Relaxed structures from a DFT study of CH2CHCCH2 adsorbed on Ir(211)

They can include metastable forms and reference structures, such as a clean host or a free molecule. Learned potentials proposed many of the starting structures, and made any amorphous part.

A slab (C4H5Ir72), relaxed in rev-vdW-DF2 with the first 36 atoms held:
81
Lattice="10.5678 0 0 -2.1136 10.3543 0 0 0 25" pbc="T T F"
Ir 9.511 0.863 6
Ir 7.397 2.589 6
Ir 5.284 4.314 6
Ir 3.17 6.04 6
Ir 1.057 7.766 6
Ir -1.057 9.492 6
Ir 3.523 0 6.788
Ir 1.409 1.726 6.788
Ir -0.705 3.451 6.788
Ir 7.75 5.177 6.788
Ir 5.636 6.903 6.788
Ir 3.523 8.629 6.788
Ir 5.988 0.863 7.575
Ir 3.875 2.589 7.575
Ir 1.761 4.314 7.575
Ir -0.352 6.04 7.575
Ir 8.102 7.766 7.575
Ir 5.988 9.492 7.575
Ir 0 0 8.363
Ir 8.454 1.726 8.363
Ir 6.341 3.451 8.363
Ir 4.227 5.177 8.363
Ir 2.114 6.903 8.363
Ir 0 8.629 8.363
Ir 2.466 0.863 9.151
Ir 0.352 2.589 9.151
Ir 8.806 4.314 9.151
Ir 6.693 6.04 9.151
Ir 4.579 7.766 9.151
Ir 2.466 9.492 9.151
Ir 7.045 0 9.938
Ir 4.932 1.726 9.938
Ir 2.818 3.451 9.938
Ir 0.705 5.177 9.938
Ir -1.409 6.903 9.938
Ir 7.045 8.629 9.938
Ir 9.498 0.846 10.713
Ir 7.384 2.573 10.721
Ir 5.266 4.294 10.716
Ir 3.155 6.023 10.718
Ir 1.043 7.75 10.72
Ir -1.071 9.473 10.722
Ir 1.396 1.7 11.453
Ir 9.842 3.422 11.461
Ir 7.73 5.156 11.454
Ir 5.612 6.885 11.45
Ir 3.495 8.613 11.473
Ir 1.394 10.326 11.475
Ir 5.986 0.861 12.278
Ir 3.899 2.572 12.292
Ir 1.774 4.316 12.255
Ir -0.35 6.05 12.254
Ir 8.1 7.778 12.259
Ir 5.984 9.505 12.252
Ir 10.556 0.006 13.138
Ir 8.447 1.716 13.146
Ir 6.349 3.465 13.112
Ir 4.232 5.186 13.147
Ir 2.111 6.894 13.131
Ir -0.007 8.632 13.149
Ir 2.423 0.863 13.771
Ir 0.341 2.577 13.78
Ir 8.795 4.311 13.776
Ir 6.692 6.03 13.778
Ir 4.591 7.735 13.762
Ir 2.43 9.444 13.843
Ir 2.732 3.405 14.501
Ir 0.644 5.106 14.497
Ir 9.099 6.835 14.503
Ir 6.987 8.568 14.503
Ir 4.893 1.781 14.585
Ir 4.921 10.269 14.587
C 5.582 0.042 16.019
C 2.543 9.256 15.979
H 6.92 2.511 16.212
H 2.976 8.277 16.214
C 5.843 2.49 16.396
H 1.567 9.408 16.463
C 5.189 1.25 16.688
H 5.427 3.402 16.827
H 4.301 1.227 17.329

A slab (C4H5Ir72), relaxed in rev-vdW-DF2 with the first 36 atoms held:
81
Lattice="10.5678 0 0 -2.1136 10.3543 0 0 0 25" pbc="T T F"
Ir 9.511 0.863 6
Ir 7.397 2.589 6
Ir 5.284 4.314 6
Ir 3.17 6.04 6
Ir 1.057 7.766 6
Ir -1.057 9.492 6
Ir 3.523 0 6.788
Ir 1.409 1.726 6.788
Ir -0.705 3.451 6.788
Ir 7.75 5.177 6.788
Ir 5.636 6.903 6.788
Ir 3.523 8.629 6.788
Ir 5.988 0.863 7.575
Ir 3.875 2.589 7.575
Ir 1.761 4.314 7.575
Ir -0.352 6.04 7.575
Ir 8.102 7.766 7.575
Ir 5.988 9.492 7.575
Ir 0 0 8.363
Ir 8.454 1.726 8.363
Ir 6.341 3.451 8.363
Ir 4.227 5.177 8.363
Ir 2.114 6.903 8.363
Ir 0 8.629 8.363
Ir 2.466 0.863 9.151
Ir 0.352 2.589 9.151
Ir 8.806 4.314 9.151
Ir 6.693 6.04 9.151
Ir 4.579 7.766 9.151
Ir 2.466 9.492 9.151
Ir 7.045 0 9.938
Ir 4.932 1.726 9.938
Ir 2.818 3.451 9.938
Ir 0.705 5.177 9.938
Ir -1.409 6.903 9.938
Ir 7.045 8.629 9.938
Ir 9.494 0.846 10.719
Ir 7.386 2.574 10.721
Ir 5.27 4.297 10.721
Ir 3.157 6.021 10.711
Ir 1.044 7.754 10.718
Ir -1.078 9.473 10.721
Ir 1.383 1.707 11.454
Ir 9.837 3.435 11.477
Ir 7.739 5.15 11.477
Ir 5.623 6.877 11.454
Ir 3.5 8.6 11.461
Ir 1.388 10.334 11.456
Ir 1.762 4.327 12.249
Ir 5.991 0.875 12.254
Ir 3.872 2.602 12.261
Ir -0.343 6.036 12.268
Ir 8.127 7.748 12.294
Ir 5.999 9.493 12.256
Ir 8.448 1.723 13.137
Ir 6.327 3.456 13.139
Ir 4.212 5.184 13.136
Ir 2.105 6.898 13.14
Ir -0.002 8.631 13.115
Ir 0.001 0.013 13.152
Ir 2.459 0.854 13.779
Ir 0.354 2.57 13.773
Ir 8.774 4.277 13.849
Ir 6.639 6.051 13.766
Ir 4.562 7.76 13.781
Ir 2.452 9.491 13.775
Ir 4.869 1.659 14.502
Ir 2.753 3.388 14.5
Ir 6.957 8.584 14.506
Ir 4.872 10.289 14.498
Ir 0.717 5.096 14.587
Ir 9.077 6.913 14.597
C 8.541 4.113 15.964
C -0.31 5.982 16.122
H 0.72 7.918 16.084
H 7.509 3.85 16.225
H 9.241 3.325 16.28
C -0.203 7.399 16.338
C 8.941 5.461 16.396
H 8.308 5.994 17.119
H -0.814 7.872 17.116

A slab (C4H5Ir72), relaxed in rev-vdW-DF2 with the first 36 atoms held:
81
Lattice="10.5678 0 0 -2.1136 10.3543 0 0 0 25" pbc="T T F"
Ir 9.511 0.863 6
Ir 7.397 2.589 6
Ir 5.284 4.314 6
Ir 3.17 6.04 6
Ir 1.057 7.766 6
Ir -1.057 9.492 6
Ir 3.523 0 6.788
Ir 1.409 1.726 6.788
Ir -0.705 3.451 6.788
Ir 7.75 5.177 6.788
Ir 5.636 6.903 6.788
Ir 3.523 8.629 6.788
Ir 5.988 0.863 7.575
Ir 3.875 2.589 7.575
Ir 1.761 4.314 7.575
Ir -0.352 6.04 7.575
Ir 8.102 7.766 7.575
Ir 5.988 9.492 7.575
Ir 0 0 8.363
Ir 8.454 1.726 8.363
Ir 6.341 3.451 8.363
Ir 4.227 5.177 8.363
Ir 2.114 6.903 8.363
Ir 0 8.629 8.363
Ir 2.466 0.863 9.151
Ir 0.352 2.589 9.151
Ir 8.806 4.314 9.151
Ir 6.693 6.04 9.151
Ir 4.579 7.766 9.151
Ir 2.466 9.492 9.151
Ir 7.045 0 9.938
Ir 4.932 1.726 9.938
Ir 2.818 3.451 9.938
Ir 0.705 5.177 9.938
Ir -1.409 6.903 9.938
Ir 7.045 8.629 9.938
Ir 9.494 0.84 10.721
Ir 7.387 2.569 10.713
Ir 5.269 4.299 10.711
Ir 3.151 6.021 10.72
Ir 1.043 7.745 10.722
Ir -1.073 9.473 10.721
Ir 1.387 1.701 11.453
Ir 9.849 3.423 11.462
Ir 7.731 5.153 11.46
Ir 5.612 6.881 11.46
Ir 3.503 8.604 11.455
Ir 1.391 10.328 11.458
Ir 3.875 2.615 12.245
Ir 6.011 0.869 12.267
Ir 1.78 4.309 12.274
Ir -0.339 6.04 12.257
Ir 8.102 7.778 12.257
Ir 5.982 9.505 12.279
Ir 8.453 1.729 13.136
Ir 6.347 3.459 13.102
Ir 4.231 5.177 13.134
Ir 0.003 8.633 13.141
Ir 10.559 0 13.155
Ir 2.116 6.893 13.153
Ir 2.408 0.852 13.769
Ir 0.35 2.579 13.79
Ir 8.8 4.302 13.777
Ir 6.685 6.029 13.777
Ir 4.576 7.751 13.791
Ir 2.472 9.442 13.774
Ir 4.798 1.588 14.469
Ir 0.637 5.115 14.506
Ir 9.102 6.826 14.5
Ir 7.009 8.543 14.505
Ir 2.815 3.388 14.578
Ir 4.879 10.325 14.565
C 5.201 2.464 16.168
C 4.138 3.474 16.309
C 7.167 0.949 16.434
H 4.502 4.514 16.353
H 8.21 1.009 16.773
C 6.374 2.139 16.79
H 6.7 0.035 16.884
H 3.438 3.253 17.133
H 6.746 2.772 17.61

A slab (C4H5Ir72), relaxed in rev-vdW-DF2 with the first 36 atoms held:
81
Lattice="10.5678 0 0 -2.1136 10.3543 0 0 0 25" pbc="T T F"
Ir 9.511 0.863 6
Ir 7.397 2.589 6
Ir 5.284 4.314 6
Ir 3.17 6.04 6
Ir 1.057 7.766 6
Ir -1.057 9.492 6
Ir 3.523 0 6.788
Ir 1.409 1.726 6.788
Ir -0.705 3.451 6.788
Ir 7.75 5.177 6.788
Ir 5.636 6.903 6.788
Ir 3.523 8.629 6.788
Ir 5.988 0.863 7.575
Ir 3.875 2.589 7.575
Ir 1.761 4.314 7.575
Ir -0.352 6.04 7.575
Ir 8.102 7.766 7.575
Ir 5.988 9.492 7.575
Ir 0 0 8.363
Ir 8.454 1.726 8.363
Ir 6.341 3.451 8.363
Ir 4.227 5.177 8.363
Ir 2.114 6.903 8.363
Ir 0 8.629 8.363
Ir 2.466 0.863 9.151
Ir 0.352 2.589 9.151
Ir 8.806 4.314 9.151
Ir 6.693 6.04 9.151
Ir 4.579 7.766 9.151
Ir 2.466 9.492 9.151
Ir 7.045 0 9.938
Ir 4.932 1.726 9.938
Ir 2.818 3.451 9.938
Ir 0.705 5.177 9.938
Ir -1.409 6.903 9.938
Ir 7.045 8.629 9.938
Ir 9.499 0.844 10.714
Ir 7.381 2.573 10.723
Ir 5.272 4.307 10.719
Ir 3.152 6.025 10.72
Ir 1.043 7.75 10.713
Ir -1.072 9.476 10.716
Ir 7.732 5.157 11.449
Ir 1.403 1.694 11.48
Ir 9.845 3.425 11.456
Ir 5.607 6.89 11.457
Ir 3.495 8.61 11.471
Ir 1.392 10.323 11.493
Ir 5.981 0.855 12.254
Ir 3.887 2.575 12.278
Ir 1.774 4.317 12.256
Ir -0.351 6.048 12.254
Ir 8.094 7.777 12.259
Ir 5.971 9.52 12.283
Ir 10.55 0.004 13.126
Ir 8.458 1.746 13.134
Ir 6.339 3.456 13.138
Ir 4.227 5.177 13.149
Ir 2.112 6.914 13.148
Ir -0.02 8.603 13.082
Ir 0.341 2.587 13.782
Ir 8.798 4.309 13.773
Ir 6.679 6.025 13.771
Ir 4.561 7.743 13.772
Ir 2.401 0.853 13.862
Ir 2.447 9.45 13.898
Ir 2.736 3.445 14.507
Ir 0.644 5.12 14.502
Ir 9.09 6.831 14.502
Ir 6.997 8.541 14.498
Ir 4.93 1.767 14.551
Ir 4.981 10.277 14.557
C 1.731 10.243 15.659
H -0.259 9.354 15.77
C 0.288 10.302 15.825
C 6.083 0.931 16.246
H 4.54 10.237 16.341
C 4.653 0.796 16.446
H 2.023 0.62 16.609
H 6.608 1.662 16.867
H 4.17 1.354 17.256

A slab (C4H5Ir72), relaxed in rev-vdW-DF2 with the first 36 atoms held:
81
Lattice="10.5678 0 0 -2.1136 10.3543 0 0 0 25" pbc="T T F"
Ir 9.511 0.863 6
Ir 7.397 2.589 6
Ir 5.284 4.314 6
Ir 3.17 6.04 6
Ir 1.057 7.766 6
Ir -1.057 9.492 6
Ir 3.523 0 6.788
Ir 1.409 1.726 6.788
Ir -0.705 3.451 6.788
Ir 7.75 5.177 6.788
Ir 5.636 6.903 6.788
Ir 3.523 8.629 6.788
Ir 5.988 0.863 7.575
Ir 3.875 2.589 7.575
Ir 1.761 4.314 7.575
Ir -0.352 6.04 7.575
Ir 8.102 7.766 7.575
Ir 5.988 9.492 7.575
Ir 0 0 8.363
Ir 8.454 1.726 8.363
Ir 6.341 3.451 8.363
Ir 4.227 5.177 8.363
Ir 2.114 6.903 8.363
Ir 0 8.629 8.363
Ir 2.466 0.863 9.151
Ir 0.352 2.589 9.151
Ir 8.806 4.314 9.151
Ir 6.693 6.04 9.151
Ir 4.579 7.766 9.151
Ir 2.466 9.492 9.151
Ir 7.045 0 9.938
Ir 4.932 1.726 9.938
Ir 2.818 3.451 9.938
Ir 0.705 5.177 9.938
Ir -1.409 6.903 9.938
Ir 7.045 8.629 9.938
Ir 9.5 0.855 10.722
Ir 7.382 2.574 10.721
Ir 5.271 4.302 10.719
Ir 3.156 6.027 10.718
Ir 1.045 7.749 10.717
Ir -1.076 9.477 10.729
Ir 1.389 1.705 11.453
Ir 9.837 3.438 11.458
Ir 7.727 5.16 11.468
Ir 5.619 6.876 11.492
Ir 3.511 8.6 11.474
Ir 1.386 10.325 11.462
Ir 5.994 0.868 12.252
Ir 3.875 2.597 12.253
Ir 1.757 4.324 12.259
Ir -0.352 6.053 12.251
Ir 8.101 7.754 12.262
Ir 5.99 9.484 12.263
Ir 6.341 3.464 13.141
Ir 4.209 5.16 13.098
Ir 2.098 6.907 13.132
Ir -0.012 8.626 13.146
Ir 8.455 1.73 13.152
Ir 8.44 10.347 13.162
Ir 2.452 0.856 13.777
Ir 0.334 2.571 13.775
Ir 8.797 4.318 13.774
Ir 2.451 9.488 13.782
Ir 6.675 6.004 13.895
Ir 4.529 7.779 13.852
Ir 6.969 0.003 14.505
Ir 4.864 1.666 14.5
Ir 2.746 3.376 14.502
Ir 0.662 5.104 14.499
Ir 7.042 8.614 14.546
Ir 9.164 6.848 14.581
C 6.088 6.821 15.687
H 4.047 6.109 15.901
C 4.651 7.024 15.855
C 7.079 7.514 16.46
C 8.468 6.98 16.554
H 4.362 7.758 16.623
H 8.509 5.947 16.94
H -1.439 7.634 17.142
H 6.717 8.162 17.274
